Relaxed structures from a DFT study of Al on Ga's site next to a vacancy of O in InGaZnO4 (P2/m); Ga and Zn ordered in rows

They can include metastable forms, forms that only their symmetry keeps from distorting, and reference structures, such as a clean host or a free molecule. Many lattices were held, and may come from another functional. Learned potentials proposed many of the starting structures, and made any amorphous part.

A supercell with the defect (1 Al, 11 Ga, 12 In, 47 O and 12 Zn atoms, charge +2), relaxed in r2SCAN:
83
Lattice="1.6403 4.7527 -8.5799 1.5974 -6.6892 -8.6074 -9.9304 5.6838 -0.0275" pbc="T T T"
Ga -1.731 0.868 -17.13
O -0.12 -0.146 -16.974
O -5.016 2.82 -16.83
O -1.742 0.862 -15.031
O -6.672 3.791 -14.932
Ga -5.035 2.8 -14.767
Zn -0.06 -0.086 -14.572
O -5.039 2.803 -12.831
O -6.68 5.688 -12.773
O -3.371 -0.088 -12.734
O -1.655 2.802 -12.696
O 1.621 -2.866 -12.599
O 0.011 -0.003 -12.583
In -3.361 3.742 -11.795
In -5.058 0.926 -11.697
In -1.697 0.908 -11.657
In -6.641 3.773 -11.678
In 1.644 0.965 -11.558
In 0.089 -1.848 -11.506
In -3.507 -1.878 -11.439
O -0.198 -3.802 -10.703
O -1.72 -1.077 -10.672
O -3.388 1.861 -10.705
O -4.967 4.708 -10.711
O -1.707 4.656 -10.592
O -6.63 7.587 -10.6
O -5.113 -0.921 -10.452
O -6.667 1.883 -10.516
O -0.062 1.888 -10.462
O 1.704 -0.937 -10.438
Zn -3.364 1.847 -8.784
Zn -5.016 4.735 -8.783
Ga -1.666 4.724 -8.739
Zn -0.076 -3.83 -8.636
Zn -1.702 -0.974 -8.614
Ga -6.681 1.881 -8.57
Zn 1.611 4.76 -8.588
Zn -6.628 7.563 -8.611
Ga -5.052 -0.976 -8.51
Ga -0.064 1.888 -8.513
Ga -8.292 4.727 -8.514
O -3.423 -1.985 -8.443
O 0.009 -1.892 -8.304
O -5.035 0.934 -8.311
O 1.566 0.933 -8.325
O -8.297 0.954 -8.327
O -6.65 3.768 -8.331
O -3.26 3.816 -8.29
O -0.138 3.793 -8.28
O -1.713 0.977 -8.232
O -4.919 6.599 -8.248
Al -3.31 3.804 -6.485
O -5.04 -1 -6.438
O -6.727 1.857 -6.427
O -0.076 1.88 -6.408
O -8.334 4.681 -6.434
O -0.03 -3.806 -6.346
O -1.631 -0.921 -6.329
O -6.543 7.578 -6.308
O -4.799 4.687 -6.154
Zn -3.331 -1.945 -6.085
Ga -0.022 -1.92 -6.109
Ga -8.329 0.924 -6.137
Zn -4.981 0.978 -6.099
Ga -1.692 0.981 -6.094
O -3.272 2.08 -6.115
Ga -4.933 6.594 -6.074
Zn -6.599 3.791 -6.024
Zn -0.071 3.823 -5.989
O -1.866 4.653 -6.042
Zn -8.296 6.637 -6.049
O -0.001 -1.927 -4.166
O -1.679 0.937 -4.152
O -4.951 0.971 -4.113
O -8.293 6.645 -4.064
O -6.585 3.848 -4.027
In -1.654 -1.007 -3.098
In -6.643 1.891 -3.111
In -3.335 1.777 -3.015
In -0.015 1.906 -3.001
In -8.32 4.749 -3.03
O -0.083 -0.012 -1.997
O -4.921 2.834 -1.956

A supercell with the defect (1 Al, 11 Ga, 12 In, 47 O and 12 Zn atoms, charge +2), relaxed in HSE06:
83
Lattice="1.6403 4.7527 -8.5799 1.5974 -6.6892 -8.6074 -9.9304 5.6838 -0.0275" pbc="T T T"
Ga -1.738 0.874 -17.139
O -5.01 2.823 -16.827
O -1.744 0.863 -15.023
O -6.658 3.796 -14.914
Ga -5.026 2.804 -14.757
Zn -0.06 -0.076 -14.561
O -5.033 2.804 -12.821
O -6.681 5.692 -12.775
O -3.375 -0.088 -12.73
O -1.656 2.806 -12.672
O 1.59 -2.848 -12.591
O 0.005 -0.04 -12.574
In -3.36 3.74 -11.765
In -5.061 0.927 -11.695
In -1.697 0.901 -11.666
In -6.644 3.773 -11.7
In 1.644 0.961 -11.575
In -3.52 -1.871 -11.443
In 0.1 -1.842 -11.423
O -0.188 -3.81 -10.706
O -1.734 -1.079 -10.682
O -3.388 1.846 -10.715
O -4.982 4.713 -10.728
O -6.635 7.588 -10.618
O -5.118 -0.921 -10.459
O -6.676 1.889 -10.532
O -0.054 1.864 -10.479
O -1.706 4.636 -10.543
O 1.726 -0.923 -10.437
Zn -3.363 1.831 -8.79
Zn -5.028 4.742 -8.8
Ga -1.666 4.718 -8.666
Zn -0.07 -3.83 -8.629
Zn -1.707 -0.974 -8.612
Ga -6.681 1.879 -8.586
Zn -6.629 7.569 -8.625
Ga -5.056 -0.977 -8.513
Ga -0.063 1.877 -8.527
Ga -8.293 4.728 -8.509
O -3.434 -1.987 -8.445
O -1.728 6.561 -8.413
O 0.016 -1.885 -8.342
O -5.049 0.927 -8.325
O 1.562 0.929 -8.318
O -8.285 0.955 -8.318
O -6.66 3.761 -8.331
O -3.29 3.801 -8.319
O -0.116 3.77 -8.314
O -4.916 6.607 -8.257
O -1.701 0.977 -8.239
Al -3.314 3.801 -6.52
O -5.041 -0.997 -6.434
O -6.721 1.854 -6.413
O -0.085 1.876 -6.389
O -8.346 4.676 -6.431
O -0.02 -3.792 -6.34
O -1.623 -0.918 -6.325
O -6.533 7.585 -6.299
O -1.833 4.672 -6.234
Zn -3.333 -1.941 -6.066
Ga -0.023 -1.913 -6.086
Ga -8.318 0.928 -6.137
Zn -4.978 0.977 -6.074
Ga -1.689 0.982 -6.072
O -3.26 2.082 -6.128
O -4.784 4.697 -6.146
Ga -4.928 6.601 -6.067
Zn -6.598 3.789 -6.022
Zn -0.058 3.817 -5.986
Zn -8.294 6.639 -6.047
O -0.016 -1.924 -4.153
O -1.7 0.932 -4.132
O -4.935 0.967 -4.081
O -8.293 6.649 -4.057
O -6.592 3.851 -4.022
In -1.662 -1.01 -3.065
In -6.643 1.894 -3.118
In -0.022 1.907 -3.021
In -8.323 4.75 -3.034
In -3.338 1.75 -2.944
O -0.076 -0.005 -2.013
O -4.927 2.85 -1.971
Zn -0.02 0.008 -0.021

A supercell with the defect (1 Al, 11 Ga, 12 In, 47 O and 12 Zn atoms, charge +2), relaxed in PBEsol:
83
Lattice="1.6403 4.7527 -8.5799 1.5974 -6.6892 -8.6074 -9.9304 5.6838 -0.0275" pbc="T T T"
Ga -1.735 0.877 -17.135
O -0.119 -0.116 -17.007
O -5.012 2.819 -16.828
O -1.738 0.87 -15.025
O -6.666 3.789 -14.927
Ga -5.026 2.802 -14.762
Zn -0.058 -0.074 -14.579
O -5.034 2.804 -12.827
O -6.684 5.691 -12.783
O -3.374 -0.086 -12.736
O -1.653 2.809 -12.685
O 1.579 -2.851 -12.613
O 0.002 -0.05 -12.597
In -3.357 3.743 -11.762
In -5.062 0.926 -11.698
In -1.697 0.901 -11.672
In -6.649 3.771 -11.705
In 1.641 0.959 -11.577
In -3.512 -1.875 -11.455
In 0.089 -1.848 -11.429
O -0.182 -3.813 -10.68
O -1.734 -1.069 -10.657
O -3.388 1.848 -10.71
O -4.987 4.712 -10.722
O -6.634 7.583 -10.602
O -5.116 -0.921 -10.458
O -6.679 1.89 -10.525
O -0.059 1.857 -10.474
O -1.709 4.641 -10.533
O 1.722 -0.928 -10.433
Zn -3.361 1.833 -8.794
Zn -5.026 4.742 -8.803
Zn -0.068 -3.828 -8.623
Zn -1.707 -0.969 -8.603
Ga -6.675 1.884 -8.576
Ga -1.666 4.721 -8.643
Zn -6.626 7.567 -8.618
Ga -5.05 -0.975 -8.513
Ga -0.062 1.879 -8.522
Ga -8.289 4.731 -8.506
O -3.422 -1.98 -8.434
O 0.01 -1.885 -8.321
O -5.033 0.935 -8.312
O 1.573 0.936 -8.31
O -8.289 0.953 -8.31
O -6.646 3.771 -8.314
O -3.306 3.792 -8.327
O -0.102 3.774 -8.309
O -1.712 0.978 -8.225
O -4.921 6.597 -8.241
Al -3.321 3.796 -6.515
O -0.029 -3.798 -6.351
O -5.035 -0.992 -6.436
O -6.712 1.858 -6.422
O -0.078 1.879 -6.395
O -8.337 4.681 -6.43
O -1.634 -0.921 -6.334
O -1.818 4.68 -6.282
O -6.544 7.58 -6.311
Zn -3.335 -1.938 -6.072
Ga -0.026 -1.914 -6.096
Ga -8.32 0.927 -6.147
Zn -4.974 0.977 -6.081
Ga -1.692 0.98 -6.076
O -3.266 2.077 -6.102
O -4.792 4.692 -6.125
Zn -8.294 6.638 -6.052
Ga -4.931 6.599 -6.077
Zn -6.596 3.791 -6.029
Zn -0.055 3.817 -6
O -0.016 -1.925 -4.158
O -1.691 0.93 -4.132
O -4.939 0.967 -4.096
O -8.295 6.647 -4.071
O -6.595 3.849 -4.037
In -1.663 -1.008 -3.056
In -6.645 1.893 -3.12
In -3.337 1.758 -2.954
In -0.021 1.907 -3.017
In -8.323 4.748 -3.032
O -0.071 -0.006 -1.996
O -4.936 2.845 -1.96
Zn -0.017 0.008 -0.014

A supercell with the defect (1 Al, 11 Ga, 12 In, 47 O and 12 Zn atoms, charge +2), relaxed in RPBE:
83
Lattice="1.6403 4.7527 -8.5799 1.5974 -6.6892 -8.6074 -9.9304 5.6838 -0.0275" pbc="T T T"
O -0.109 -0.162 -16.914
O -5.018 2.823 -16.841
O -1.746 0.862 -15.034
O -6.683 3.799 -14.949
Ga -5.043 2.804 -14.765
Zn -0.064 -0.092 -14.595
O -5.044 2.807 -12.834
O -3.368 -0.079 -12.736
O -1.66 2.804 -12.71
O -6.675 5.684 -12.749
O 1.703 -2.912 -12.623
O 0.022 0.092 -12.609
In -3.364 3.748 -11.82
In 0.064 -1.86 -11.742
In -5.052 0.925 -11.702
In -1.698 0.919 -11.644
In -6.635 3.775 -11.636
In -3.489 -1.887 -11.456
In 1.642 0.966 -11.514
O -0.221 -3.768 -10.759
O -1.686 -1.092 -10.718
O -3.388 1.881 -10.692
O -4.941 4.7 -10.676
O -1.705 4.686 -10.641
O -6.619 7.588 -10.575
O 1.644 -0.976 -10.478
O -5.1 -0.919 -10.456
O -6.645 1.874 -10.507
O -0.079 1.922 -10.445
Zn -3.367 1.879 -8.77
Ga -1.658 4.741 -8.813
Zn -0.087 -3.817 -8.7
Zn -1.691 -0.976 -8.67
Zn -4.994 4.714 -8.74
Ga -6.693 1.879 -8.567
Ga -8.314 4.717 -8.554
Zn 1.6 4.762 -8.575
Zn -6.631 7.557 -8.589
O -3.408 -1.984 -8.462
Ga -5.046 -0.976 -8.517
Ga -0.075 1.893 -8.506
Ga -3.326 7.553 -8.534
O 1.558 0.925 -8.363
O -8.318 0.961 -8.381
O -0.008 -1.901 -8.284
O -5.026 0.944 -8.299
O -6.657 3.774 -8.347
O -1.731 0.967 -8.232
O -3.205 3.84 -8.21
O -0.174 3.818 -8.219
O -4.918 6.592 -8.248
O -0.031 -3.821 -6.353
O -5.039 -1.004 -6.435
O -6.747 1.856 -6.439
O -0.072 1.877 -6.423
Al -3.306 3.806 -6.399
O -8.336 4.685 -6.438
O -1.633 -0.931 -6.315
O -6.559 7.574 -6.313
Zn -3.326 -1.948 -6.102
Ga -0.021 -1.932 -6.118
Ga -8.341 0.925 -6.109
Zn -4.992 0.977 -6.119
Ga -1.687 0.966 -6.102
O -4.816 4.679 -6.135
Ga -4.938 6.596 -6.073
O -3.276 2.076 -6.046
Zn -6.617 3.791 -6.025
Zn -0.086 3.822 -5.995
Zn -8.304 6.626 -6.036
O -1.934 4.62 -5.683
O 0.022 -1.939 -4.165
O -1.64 0.934 -4.164
O -4.981 0.974 -4.138
O -8.295 6.636 -4.058
O -6.578 3.838 -4.028
In -1.644 -1.009 -3.137
In -3.33 1.808 -3.121
In -6.642 1.888 -3.085
In -0.007 1.901 -2.959
In -8.314 4.745 -3.021
O -0.095 -0.031 -1.98
O -4.901 2.817 -1.96
